Relaxed structures from a DFT study of Si substituting for Ni at the Σ7 (321)[-111] symmetric tilt grain boundary in CsCl-type NiAl

They can include metastable forms and reference structures, such as a clean host or a free molecule. Learned potentials proposed many of the starting structures, and made any amorphous part.

A periodic cell (Al102Ni101Si), relaxed in r2SCAN with the first 30 atoms held:
204
Lattice="8.267 -6.1864 0 6.6136 6.1864 0 0 0 26.4882" pbc="T T T"
Ni 4.889 -1.065 0.619
Ni 9.85 -1.065 0.619
Al 2.415 -1.02 0.623
Al 7.375 -1.02 0.623
Al 12.336 -1.02 0.623
Ni 6.543 5.121 0.619
Al 7.396 -4.945 1.087
Al 4.09 1.241 1.087
Al 9.05 1.241 1.087
Ni 1.607 1.285 1.193
Ni 6.567 1.285 1.193
Ni 11.527 1.285 1.193
Al 2.444 1.019 24.663
Al 7.404 1.019 24.663
Al 12.364 1.019 24.663
Ni 3.351 -1.249 24.97
Al 5.839 -1.201 24.968
Ni 8.311 -1.249 24.97
Al 10.8 -1.201 24.968
Ni 13.272 -1.249 24.97
Al 7.493 4.985 24.968
Ni 8.145 -5.233 25.117
Ni 4.839 0.953 25.117
Ni 9.799 0.953 25.117
Ni 6.596 -3.211 26.038
Al 9.125 -3.242 26.006
Al 5.818 2.944 26.006
Al 10.779 2.944 26.006
Ni 3.29 2.975 26.038
Ni 8.25 2.975 26.038
Al 4.001 -2.752 2.133
Ni 6.436 -2.787 2.061
Al 8.962 -2.75 2.131
Ni 11.396 -2.785 2.068
Al 5.657 3.435 2.135
Ni 8.091 3.401 2.071
Al 0.775 -0.514 2.793
Ni 3.269 -0.484 2.776
Al 5.734 -0.512 2.793
Ni 8.229 -0.479 2.772
Al 10.695 -0.51 2.792
Ni 13.19 -0.48 2.768
Ni 8.154 -4.526 3.513
Al 2.381 1.658 3.546
Ni 4.846 1.66 3.521
Ni 9.809 1.663 3.525
Al 12.301 1.66 3.546
Al 7.341 1.659 3.55
Ni 4.898 -2.315 4.348
Al 7.357 -2.305 4.307
Ni 9.853 -2.31 4.347
Al 12.319 -2.304 4.31
Al 9.015 3.881 4.32
Ni 6.552 3.871 4.354
Ni 1.595 -0.107 5.064
Al 4.07 -0.106 5.086
Ni 6.554 -0.107 5.065
Al 9.029 -0.1 5.078
Ni 11.514 -0.099 5.063
Al 13.988 -0.103 5.071
Ni 6.548 -4.084 5.841
Al 9.023 -4.095 5.828
Ni 3.242 2.099 5.843
Al 5.714 2.088 5.841
Ni 8.2 2.102 5.854
Al 10.678 2.099 5.851
Ni 3.26 -1.886 6.619
Al 5.738 -1.878 6.62
Ni 8.231 -1.896 6.589
Al 10.704 -1.871 6.614
Ni 4.92 4.301 6.592
Al 7.398 4.313 6.631
Ni 8.169 -5.853 7.346
Al 2.399 0.321 7.341
Al 7.363 0.318 7.343
Al 12.318 0.332 7.341
Ni 4.87 0.313 7.387
Ni 9.826 0.326 7.367
Al 7.383 -3.65 8.132
Ni 9.864 -3.632 8.127
Al 4.08 2.529 8.128
Ni 6.556 2.542 8.136
Al 9.04 2.529 8.144
Ni 4.908 -3.607 8.18
Ni 6.623 -1.467 8.89
Ni 11.576 -1.461 8.9
Al 9.083 -1.446 8.926
Ni 8.286 4.736 8.947
Al 5.779 4.757 8.905
Al 4.121 -1.426 8.97
Al 8.995 -5.439 9.573
Ni 3.16 0.742 9.603
Al 5.691 0.7 9.623
Ni 8.133 0.688 9.616
Al 10.657 0.731 9.591
Ni 13.096 0.748 9.602
Ni 8.262 -3.173 10.423
Al 10.746 -3.182 10.418
Ni 4.978 3.015 10.392
Al 7.466 2.982 10.401
Ni 9.929 3.005 10.43
Al 5.778 -3.115 10.485
Ni 6.716 5.153 11.218
Ni 9.987 -1.043 11.307
Al 12.428 -1.031 11.274
Al 7.453 -1.052 11.368
Al 2.538 -1.037 11.423
Ni 1.571 1.194 11.73
Al 4.086 1.219 11.738
Ni 6.588 1.192 11.729
Ni 11.518 1.19 11.736
Al 7.401 -5.041 11.753
Ni 5.072 -0.969 11.806
Al 9.072 1.154 11.754
Al 5.877 3.245 12.64
Al 9.119 -2.88 12.722
Ni 6.685 -2.963 12.808
Al 4.133 -2.942 12.755
Ni 11.66 -2.832 12.794
Ni 8.298 3.228 12.771
Ni 8.328 -4.979 13.902
Al 7.491 1.048 13.885
Al 2.533 1.125 13.873
Ni 5.026 1.101 13.868
Al 12.428 1.096 13.897
Ni 9.965 1.177 13.92
Si 13.028 -1.435 14.286
Al 5.779 -1.215 14.308
Al 10.568 -1.131 14.288
Al 7.438 5.01 14.265
Ni 3.314 -1.231 14.391
Ni 8.209 -1.283 14.508
Ni 3.481 2.906 15.303
Ni 8.386 2.864 15.315
Ni 6.739 -3.383 15.359
Al 9.202 -3.366 15.407
Al 5.929 2.743 15.405
Al 10.838 2.825 15.409
Ni 1.634 0.502 15.989
Ni 6.613 0.475 16.026
Al 4.147 0.554 16.029
Ni 11.554 0.548 16.065
Al 9.096 0.564 16.067
Al 14.083 0.555 16.07
Al 2.563 -1.613 16.802
Ni 5.052 -1.619 16.788
Al 7.512 -1.642 16.848
Ni 10.007 -1.604 16.792
Ni 6.729 4.545 16.817
Al 12.467 -1.634 16.888
Al 5.85 -3.849 17.595
Ni 8.33 -3.842 17.63
Al 2.549 2.337 17.567
Ni 5.014 2.334 17.614
Al 7.506 2.324 17.585
Ni 9.963 2.356 17.627
Al 0.898 0.121 18.345
Ni 3.373 0.133 18.308
Ni 8.325 0.12 18.335
Ni 13.292 0.119 18.32
Al 5.848 0.121 18.351
Al 10.803 0.124 18.363
Al 4.212 -2.069 19.117
Ni 6.685 -2.091 19.139
Al 9.168 -2.077 19.124
Al 5.866 4.1 19.124
Ni 8.354 4.088 19.117
Ni 11.638 -2.099 19.15
Al 7.495 -4.308 19.894
Ni 9.966 -4.286 19.861
Al 4.19 1.877 19.89
Ni 6.662 1.888 19.877
Al 9.148 1.877 19.898
Ni 11.619 1.9 19.867
Al 2.582 -0.323 20.594
Al 7.543 -0.328 20.608
Al 12.504 -0.324 20.604
Ni 5.078 -0.318 20.662
Ni 10.039 -0.321 20.663
Ni 6.73 5.867 20.652
Al 5.856 -2.54 21.408
Al 10.818 -2.542 21.413
Ni 5.035 3.61 21.447
Al 7.513 3.648 21.402
Ni 9.99 3.616 21.435
Ni 8.34 -2.576 21.451
Al 9.127 -4.775 22.217
Ni 6.605 -4.741 22.165
Ni 3.3 1.442 22.163
Al 5.819 1.41 22.226
Ni 8.256 1.445 22.164
Al 10.78 1.415 22.22
Ni 1.832 -0.763 22.847
Ni 6.794 -0.767 22.853
Ni 11.754 -0.762 22.852
Al 4.253 -0.712 22.886
Al 9.216 -0.706 22.89
Al 5.909 5.479 22.885
Al 7.475 -3.123 23.736
Ni 4.99 -3.022 23.663
Ni 9.949 -3.025 23.664
Al 4.168 3.066 23.735
Al 9.129 3.067 23.732
Ni 6.643 3.166 23.661

A periodic cell (Al102Ni101Si), relaxed in r2SCAN with the first 30 atoms held:
204
Lattice="8.267 -6.1864 0 6.6136 6.1864 0 0 0 26.4882" pbc="T T T"
Ni 4.889 -1.065 0.619
Ni 9.85 -1.065 0.619
Al 2.415 -1.02 0.623
Al 7.375 -1.02 0.623
Al 12.336 -1.02 0.623
Ni 6.543 5.121 0.619
Al 7.396 -4.945 1.087
Al 4.09 1.241 1.087
Al 9.05 1.241 1.087
Ni 1.607 1.285 1.193
Ni 6.567 1.285 1.193
Ni 11.527 1.285 1.193
Al 2.444 1.019 24.663
Al 7.404 1.019 24.663
Al 12.364 1.019 24.663
Ni 3.351 -1.249 24.97
Al 5.839 -1.201 24.968
Ni 8.311 -1.249 24.97
Al 10.8 -1.201 24.968
Ni 13.272 -1.249 24.97
Al 7.493 4.985 24.968
Ni 8.145 -5.233 25.117
Ni 4.839 0.953 25.117
Ni 9.799 0.953 25.117
Ni 6.596 -3.211 26.038
Al 9.125 -3.242 26.006
Al 5.818 2.944 26.006
Al 10.779 2.944 26.006
Ni 3.29 2.975 26.038
Ni 8.25 2.975 26.038
Ni 6.424 -2.779 2.064
Ni 11.385 -2.779 2.065
Al 3.986 -2.743 2.134
Al 8.948 -2.74 2.133
Al 5.641 3.445 2.136
Ni 8.077 3.406 2.067
Al 0.759 -0.499 2.792
Ni 3.257 -0.467 2.777
Al 5.72 -0.497 2.794
Ni 8.217 -0.463 2.771
Al 10.68 -0.495 2.794
Ni 13.175 -0.463 2.77
Ni 8.133 -4.507 3.517
Ni 4.823 1.679 3.526
Ni 9.784 1.681 3.527
Al 2.357 1.679 3.553
Al 7.317 1.678 3.555
Al 12.276 1.679 3.551
Ni 4.868 -2.286 4.349
Al 7.328 -2.278 4.312
Al 12.287 -2.278 4.313
Al 8.982 3.907 4.315
Ni 9.818 -2.28 4.351
Ni 6.515 3.901 4.359
Ni 1.552 -0.075 5.063
Al 4.033 -0.072 5.092
Ni 6.513 -0.073 5.072
Al 8.99 -0.069 5.088
Ni 11.472 -0.067 5.072
Al 13.949 -0.07 5.076
Al 8.978 -4.054 5.841
Ni 6.497 -4.044 5.847
Ni 3.2 2.138 5.853
Al 5.672 2.124 5.851
Ni 8.16 2.142 5.855
Al 10.634 2.134 5.857
Ni 3.21 -1.85 6.606
Ni 8.172 -1.853 6.61
Al 5.685 -1.836 6.627
Al 10.652 -1.833 6.612
Ni 4.876 4.338 6.603
Al 7.348 4.356 6.639
Al 2.332 0.365 7.324
Al 7.307 0.373 7.343
Al 12.267 0.38 7.344
Ni 8.106 -5.81 7.358
Ni 4.809 0.361 7.412
Ni 9.783 0.364 7.387
Al 7.319 -3.601 8.143
Al 4.028 2.583 8.148
Al 8.976 2.581 8.137
Ni 4.842 -3.568 8.197
Ni 9.809 -3.56 8.161
Ni 6.495 2.607 8.159
Ni 6.577 -1.399 8.891
Ni 11.53 -1.409 8.866
Al 5.719 4.814 8.938
Al 4.053 -1.376 8.951
Al 9.013 -1.371 8.951
Ni 8.226 4.789 8.968
Ni 3.076 0.798 9.541
Al 8.922 -5.378 9.57
Al 10.595 0.739 9.635
Ni 8.066 0.793 9.6
Ni 13.02 0.792 9.608
Al 5.652 0.766 9.654
Ni 8.172 -3.1 10.427
Ni 9.839 3.021 10.396
Ni 4.905 3.102 10.439
Al 7.368 3.054 10.437
Al 5.689 -3.002 10.499
Al 10.641 -3.023 10.458
Al 12.317 -0.965 11.33
Ni 6.667 5.246 11.3
Al 2.514 -1.017 11.434
Al 7.369 -0.965 11.414
Al 3.98 1.263 11.622
Al 7.36 -4.961 11.734
Ni 1.549 1.235 11.689
Al 9.014 1.228 11.727
Ni 11.507 1.289 11.736
Ni 9.957 -0.925 11.933
Ni 6.451 1.322 11.868
Ni 5.031 -0.785 12.329
Ni 11.554 -2.925 12.731
Al 5.731 3.49 12.715
Al 4.034 -2.933 12.782
Ni 6.576 -2.943 12.797
Al 9.016 -2.943 12.766
Ni 8.187 3.239 12.768
Al 2.489 1.017 13.826
Si 5.09 0.989 13.834
Ni 8.327 -5.123 13.88
Al 7.647 0.998 13.886
Ni 10.045 1.022 13.872
Al 12.48 1.021 13.881
Al 7.509 4.963 14.347
Al 10.828 -1.28 14.36
Al 5.896 -1.4 14.514
Ni 3.377 -1.261 14.467
Ni 8.36 -1.296 14.497
Ni 13.305 -1.253 14.537
Ni 3.678 2.67 15.195
Ni 8.511 2.779 15.307
Ni 6.851 -3.455 15.371
Al 9.297 -3.446 15.388
Al 10.923 2.705 15.411
Al 6.064 2.821 15.379
Ni 11.657 0.434 16.043
Ni 1.735 0.45 16.014
Ni 6.635 0.47 15.959
Al 4.18 0.456 16.147
Al 9.187 0.5 16.075
Al 14.151 0.489 16.075
Al 2.609 -1.693 16.832
Ni 5.1 -1.703 16.833
Al 7.572 -1.67 16.836
Ni 10.042 -1.671 16.813
Al 12.516 -1.72 16.808
Ni 6.767 4.528 16.837
Al 5.917 -3.922 17.596
Ni 8.397 -3.894 17.606
Al 2.623 2.281 17.55
Ni 5.092 2.279 17.57
Al 7.574 2.275 17.575
Ni 10.032 2.282 17.624
Al 5.908 0.077 18.347
Ni 13.336 0.054 18.333
Al 0.942 0.084 18.355
Ni 3.406 0.065 18.38
Ni 8.396 0.077 18.361
Al 10.864 0.071 18.355
Al 4.243 -2.129 19.138
Ni 6.722 -2.132 19.123
Al 9.206 -2.126 19.125
Ni 11.68 -2.144 19.101
Al 5.895 4.052 19.121
Ni 8.371 4.057 19.129
Al 7.531 -4.347 19.887
Ni 10.007 -4.326 19.854
Al 4.231 1.847 19.88
Al 9.184 1.848 19.901
Ni 6.703 1.855 19.86
Ni 11.655 1.853 19.875
Al 2.603 -0.36 20.618
Al 7.568 -0.36 20.609
Al 12.528 -0.369 20.6
Ni 5.101 -0.347 20.656
Ni 10.06 -0.349 20.652
Ni 6.75 5.833 20.655
Al 5.883 -2.569 21.404
Ni 8.361 -2.607 21.44
Al 10.843 -2.569 21.394
Ni 5.056 3.579 21.446
Al 7.533 3.617 21.406
Ni 10.015 3.582 21.456
Ni 6.625 -4.77 22.164
Al 9.147 -4.797 22.218
Ni 3.321 1.425 22.164
Al 5.84 1.391 22.219
Ni 8.277 1.421 22.172
Al 10.797 1.386 22.229
Ni 6.803 -0.786 22.849
Ni 11.763 -0.79 22.844
Ni 1.844 -0.785 22.852
Al 4.267 -0.728 22.884
Al 9.226 -0.735 22.88
Al 5.919 5.453 22.881
Al 7.487 -3.132 23.732
Ni 5 -3.03 23.663
Ni 9.962 -3.03 23.659
Al 4.178 3.056 23.734
Al 9.138 3.055 23.738
Ni 6.652 3.155 23.665

A periodic cell (Al102Ni101Si), relaxed in r2SCAN with the first 30 atoms held:
204
Lattice="8.267 -6.1864 0 6.6136 6.1864 0 0 0 26.4882" pbc="T T T"
Ni 4.889 -1.065 0.619
Ni 9.85 -1.065 0.619
Al 2.415 -1.02 0.623
Al 7.375 -1.02 0.623
Al 12.336 -1.02 0.623
Ni 6.543 5.121 0.619
Al 7.396 -4.945 1.087
Al 4.09 1.241 1.087
Al 9.05 1.241 1.087
Ni 1.607 1.285 1.193
Ni 6.567 1.285 1.193
Ni 11.527 1.285 1.193
Al 2.444 1.019 24.663
Al 7.404 1.019 24.663
Al 12.364 1.019 24.663
Ni 3.351 -1.249 24.97
Al 5.839 -1.201 24.968
Ni 8.311 -1.249 24.97
Al 10.8 -1.201 24.968
Ni 13.272 -1.249 24.97
Al 7.493 4.985 24.968
Ni 8.145 -5.233 25.117
Ni 4.839 0.953 25.117
Ni 9.799 0.953 25.117
Ni 6.596 -3.211 26.038
Al 9.125 -3.242 26.006
Al 5.818 2.944 26.006
Al 10.779 2.944 26.006
Ni 3.29 2.975 26.038
Ni 8.25 2.975 26.038
Ni 11.391 -2.79 2.046
Al 4.01 -2.755 2.132
Ni 6.443 -2.79 2.065
Al 8.959 -2.755 2.122
Al 5.659 3.433 2.117
Ni 8.092 3.399 2.064
Al 0.782 -0.514 2.781
Ni 3.28 -0.486 2.76
Al 5.744 -0.522 2.792
Ni 8.237 -0.493 2.772
Al 10.703 -0.513 2.785
Ni 13.199 -0.478 2.763
Ni 8.168 -4.529 3.518
Al 7.351 1.646 3.531
Al 2.39 1.655 3.522
Ni 4.853 1.652 3.491
Ni 9.82 1.651 3.516
Al 12.314 1.655 3.548
Al 7.37 -2.316 4.312
Ni 9.866 -2.323 4.322
Al 12.323 -2.311 4.267
Ni 6.554 3.871 4.323
Al 9.025 3.874 4.298
Ni 4.907 -2.322 4.354
Ni 1.616 -0.095 5.033
Al 4.087 -0.115 5.058
Ni 6.569 -0.122 5.073
Al 9.049 -0.121 5.075
Ni 11.534 -0.119 5.054
Al 14.011 -0.101 5.065
Al 9.048 -4.094 5.833
Ni 3.258 2.095 5.793
Al 5.736 2.072 5.788
Ni 8.221 2.073 5.811
Al 10.699 2.073 5.833
Ni 6.572 -4.094 5.857
Ni 4.929 4.267 6.513
Ni 3.279 -1.894 6.58
Al 5.774 -1.897 6.633
Ni 8.255 -1.908 6.599
Al 10.715 -1.897 6.588
Al 7.415 4.303 6.56
Al 2.436 0.328 7.303
Ni 4.917 0.317 7.333
Al 7.4 0.286 7.34
Al 12.362 0.296 7.327
Ni 8.231 -5.842 7.356
Ni 9.87 0.28 7.375
Ni 4.95 -3.698 8.136
Al 7.42 -3.66 8.144
Al 4.113 2.527 8.071
Ni 6.584 2.501 8.062
Al 9.068 2.498 8.074
Ni 9.901 -3.622 8.167
Ni 11.586 -1.507 8.845
Al 5.755 4.7 8.751
Ni 8.274 4.724 8.81
Al 4.184 -1.462 8.859
Ni 6.664 -1.456 8.993
Al 9.099 -1.451 8.964
Ni 3.29 0.779 9.512
Al 10.699 0.64 9.629
Al 5.737 0.723 9.593
Ni 8.177 0.728 9.603
Ni 13.173 0.676 9.605
Al 0.856 0.777 9.644
Ni 9.972 2.895 10.288
Al 7.469 2.965 10.338
Al 5.815 -3.207 10.416
Ni 8.258 -3.187 10.43
Ni 4.943 2.997 10.385
Al 10.722 -3.17 10.503
Ni 6.584 5.098 10.905
Al 2.631 -1.12 10.985
Al 12.375 -1.049 11.278
Ni 5.099 -1.037 11.36
Al 7.523 -1.009 11.465
Ni 11.565 1.197 11.746
Ni 6.538 1.287 11.738
Al 7.435 -5.063 11.772
Al 4.034 1.131 11.756
Al 9.05 1.248 11.76
Ni 10.02 -0.964 11.894
Al 9.116 -3.016 12.731
Al 4.15 -2.939 12.652
Si 1.053 -0.371 12.652
Al 5.833 3.442 12.72
Ni 6.664 -2.97 12.755
Ni 11.692 -2.881 12.813
Ni 8.279 3.437 12.849
Ni 3.306 -0.775 13.313
Ni 9.974 1.135 13.896
Al 12.437 1.084 13.914
Ni 4.975 1.243 13.88
Al 7.465 1.159 13.873
Al 2.482 1.335 13.946
Ni 8.302 -5.091 14.009
Al 5.71 -1.131 14.207
Ni 8.243 -1.221 14.303
Al 10.76 -1.182 14.344
Ni 13.245 -1.205 14.608
Al 7.537 4.918 14.818
Ni 6.689 -3.29 15.315
Al 9.138 -3.311 15.423
Al 5.866 2.829 15.419
Ni 8.38 2.752 15.448
Ni 3.436 2.906 15.43
Al 10.799 2.88 15.355
Al 4.122 0.535 16.007
Ni 6.59 0.537 15.996
Al 9.104 0.519 16.038
Ni 11.556 0.552 16.059
Al 14.052 0.59 16.155
Ni 1.649 0.65 16.185
Ni 5.079 -1.606 16.807
Al 7.512 -1.592 16.788
Ni 10.008 -1.599 16.817
Al 2.568 -1.614 16.887
Al 12.466 -1.584 16.906
Ni 6.669 4.548 16.957
Al 5.833 -3.834 17.579
Al 10.807 -3.802 17.642
Al 7.487 2.311 17.633
Ni 9.968 2.34 17.605
Ni 8.304 -3.806 17.656
Ni 5.002 2.357 17.65
Al 5.845 0.138 18.347
Ni 8.33 0.114 18.324
Ni 3.375 0.155 18.319
Al 10.797 0.14 18.375
Al 0.878 0.151 18.424
Ni 13.275 0.152 18.399
Al 4.196 -2.065 19.121
Ni 6.681 -2.081 19.097
Al 9.158 -2.056 19.146
Ni 11.628 -2.067 19.184
Al 5.834 4.116 19.198
Ni 8.311 4.096 19.154
Al 7.482 -4.279 19.922
Ni 9.956 -4.259 19.918
Al 4.174 1.894 19.919
Ni 6.639 1.897 19.9
Al 9.137 1.887 19.896
Ni 11.604 1.916 19.868
Al 2.574 -0.313 20.61
Ni 5.06 -0.303 20.648
Al 7.528 -0.319 20.604
Al 12.486 -0.303 20.641
Ni 10.02 -0.303 20.677
Ni 6.718 5.898 20.7
Al 5.849 -2.523 21.401
Al 10.808 -2.52 21.442
Ni 9.984 3.623 21.441
Al 7.502 3.658 21.427
Ni 8.33 -2.557 21.463
Ni 5.018 3.618 21.484
Al 9.117 -4.76 22.248
Ni 6.597 -4.724 22.183
Al 5.808 1.412 22.238
Ni 8.249 1.45 22.169
Al 10.77 1.427 22.226
Ni 3.288 1.452 22.183
Ni 1.829 -0.753 22.858
Ni 6.788 -0.76 22.853
Al 4.25 -0.708 22.885
Al 9.209 -0.694 22.899
Ni 11.749 -0.744 22.871
Al 5.904 5.491 22.905
Al 7.468 -3.112 23.743
Ni 4.989 -3.017 23.663
Ni 9.944 -3.021 23.681
Al 4.162 3.067 23.749
Al 9.126 3.071 23.735
Ni 6.639 3.164 23.671

A slab (Al102Ni101Si), relaxed in r2SCAN with the first 30 atoms held:
204
Lattice="8.267 -6.1864 0 6.6136 6.1864 0 0 0 38.38" pbc="T T F"
Al 2.469 1.008 17.353
Al 7.429 1.008 17.353
Al 12.389 1.008 17.353
Ni 3.372 -1.266 17.664
Ni 8.333 -1.266 17.664
Ni 13.293 -1.266 17.664
Al 5.861 -1.213 17.665
Al 10.822 -1.213 17.665
Al 7.515 4.973 17.665
Ni 8.164 -5.253 17.869
Ni 4.858 0.933 17.869
Ni 9.818 0.933 17.869
Al 9.157 -3.253 18.703
Ni 6.627 -3.219 18.742
Al 5.85 2.933 18.703
Al 10.81 2.933 18.703
Ni 3.32 2.967 18.742
Ni 8.281 2.967 18.742
Ni 4.914 -1.077 19.807
Ni 9.875 -1.077 19.807
Al 2.439 -1.022 19.806
Al 7.399 -1.022 19.806
Al 12.36 -1.022 19.806
Ni 6.568 5.109 19.807
Al 7.417 -4.951 20.29
Al 4.11 1.235 20.29
Al 9.071 1.235 20.29
Ni 1.628 1.28 20.394
Ni 6.588 1.28 20.394
Ni 11.548 1.28 20.394
Al 2.544 0.943 6.487
Al 7.504 0.943 6.486
Al 12.464 0.943 6.486
Ni 8.285 -5.303 6.645
Ni 4.978 0.883 6.645
Ni 9.938 0.883 6.645
Al 5.886 -1.257 7.113
Al 10.846 -1.257 7.113
Al 7.54 4.929 7.113
Ni 3.401 -1.179 7.31
Ni 8.361 -1.179 7.31
Ni 13.321 -1.179 7.31
Al 9.187 -3.422 7.819
Al 5.88 2.764 7.819
Al 10.84 2.765 7.819
Ni 6.738 -3.413 7.936
Ni 3.431 2.773 7.936
Ni 8.391 2.773 7.936
Al 4.206 0.54 8.79
Al 9.167 0.54 8.79
Al 14.127 0.54 8.79
Ni 1.718 0.553 8.774
Ni 6.678 0.553 8.774
Ni 11.638 0.553 8.774
Al 2.569 -1.677 9.487
Ni 5.058 -1.708 9.462
Al 7.529 -1.677 9.487
Ni 10.018 -1.708 9.462
Al 12.49 -1.677 9.487
Ni 6.711 4.478 9.462
Al 5.894 -3.88 10.234
Al 2.587 2.306 10.234
Al 7.547 2.306 10.234
Ni 8.389 -3.879 10.256
Ni 5.082 2.307 10.256
Ni 10.042 2.307 10.256
Al 0.906 0.08 11.03
Ni 3.383 0.081 11.03
Al 5.866 0.08 11.03
Ni 8.343 0.081 11.03
Al 10.826 0.08 11.03
Ni 13.303 0.081 11.03
Al 4.227 -2.114 11.798
Ni 6.703 -2.129 11.771
Al 9.187 -2.114 11.797
Ni 11.663 -2.129 11.772
Al 5.88 4.072 11.798
Ni 8.357 4.057 11.771
Ni 9.998 -4.316 12.543
Ni 6.691 1.87 12.543
Ni 11.651 1.87 12.543
Al 7.526 -4.33 12.553
Al 4.219 1.856 12.553
Al 9.179 1.856 12.552
Al 2.59 -0.36 13.289
Al 7.55 -0.36 13.289
Al 12.511 -0.36 13.289
Ni 5.078 -0.336 13.335
Ni 10.038 -0.337 13.334
Ni 6.732 5.85 13.335
Al 5.883 -2.558 14.077
Ni 8.363 -2.602 14.126
Al 10.844 -2.558 14.078
Ni 5.057 3.585 14.127
Al 7.537 3.629 14.077
Ni 10.017 3.584 14.127
Ni 6.633 -4.76 14.833
Ni 3.326 1.427 14.834
Ni 8.287 1.426 14.833
Al 9.155 -4.796 14.896
Al 5.849 1.391 14.896
Al 10.809 1.391 14.896
Ni 1.853 -0.791 15.539
Ni 6.813 -0.791 15.539
Ni 11.774 -0.791 15.539
Al 4.276 -0.73 15.574
Al 9.236 -0.73 15.574
Al 5.93 5.457 15.574
Ni 5.026 -3.038 16.345
Ni 9.986 -3.038 16.346
Ni 6.68 3.148 16.346
Al 7.508 -3.149 16.428
Al 4.201 3.037 16.428
Al 9.161 3.037 16.428
Al 4.008 -2.752 21.329
Ni 6.446 -2.782 21.259
Al 8.967 -2.751 21.325
Ni 11.407 -2.781 21.259
Al 5.664 3.437 21.329
Ni 8.102 3.406 21.264
Al 0.786 -0.504 21.994
Ni 3.281 -0.481 21.969
Al 5.746 -0.505 21.993
Ni 8.241 -0.479 21.971
Al 10.706 -0.501 21.99
Ni 13.204 -0.476 21.962
Ni 8.156 -4.516 22.725
Al 2.383 1.668 22.749
Ni 4.849 1.668 22.723
Ni 9.807 1.672 22.736
Al 7.343 1.668 22.755
Al 12.303 1.668 22.75
Ni 4.893 -2.292 23.547
Al 7.356 -2.288 23.516
Ni 9.853 -2.283 23.535
Al 12.314 -2.288 23.513
Al 9.008 3.899 23.523
Ni 6.538 3.901 23.553
Ni 1.59 -0.081 24.29
Al 4.062 -0.085 24.292
Ni 6.551 -0.092 24.288
Al 9.024 -0.081 24.304
Ni 11.507 -0.082 24.278
Al 13.981 -0.08 24.289
Ni 6.526 -4.063 25.046
Al 9.006 -4.06 25.04
Ni 3.217 2.117 25.047
Al 5.696 2.111 25.034
Ni 8.183 2.122 25.056
Al 10.656 2.117 25.05
Al 5.712 -1.856 25.843
Ni 8.19 -1.853 25.823
Ni 3.234 -1.844 25.828
Al 10.668 -1.847 25.812
Ni 4.891 4.326 25.817
Al 7.373 4.342 25.833
Ni 8.187 -5.815 26.584
Ni 4.87 0.346 26.597
Al 2.398 0.365 26.593
Al 7.356 0.35 26.581
Ni 9.835 0.354 26.639
Al 12.324 0.366 26.574
Al 7.336 -3.621 27.332
Ni 9.813 -3.597 27.348
Ni 11.46 2.548 27.347
Al 4.037 2.555 27.331
Ni 6.513 2.553 27.322
Al 9.001 2.57 27.343
Ni 11.543 -1.402 28.061
Al 5.734 4.786 28.115
Ni 8.215 4.793 28.148
Al 4.064 -1.412 28.156
Ni 6.564 -1.4 28.159
Al 9.023 -1.396 28.167
Al 9.013 -5.378 28.872
Ni 3.228 0.789 28.902
Al 5.688 0.808 28.876
Ni 8.167 0.808 28.871
Ni 13.147 0.786 28.896
Al 10.646 0.749 28.953
Al 5.659 -3.191 29.597
Ni 8.125 -3.201 29.595
Al 10.634 -3.106 29.596
Ni 4.832 3.027 29.591
Al 7.323 3.024 29.577
Ni 9.801 2.979 29.622
Al 12.403 -0.961 30.439
Ni 4.923 -0.924 30.444
Ni 6.601 5.259 30.42
Al 7.382 -0.935 30.522
Al 2.423 -0.921 30.553
Ni 1.589 1.344 31.041
Ni 6.536 1.296 31.046
Ni 11.484 1.24 31.19
Al 7.371 -4.981 31.265
Al 8.979 1.228 31.278
Al 4.061 1.252 31.264
Ni 6.487 -2.809 31.714
Ni 8.122 3.391 31.714
Ni 11.416 -2.725 31.771
Al 8.98 -2.752 31.89
Al 4.043 -2.74 31.881
Al 5.687 3.434 31.887
Si 10.539 -0.663 32.078
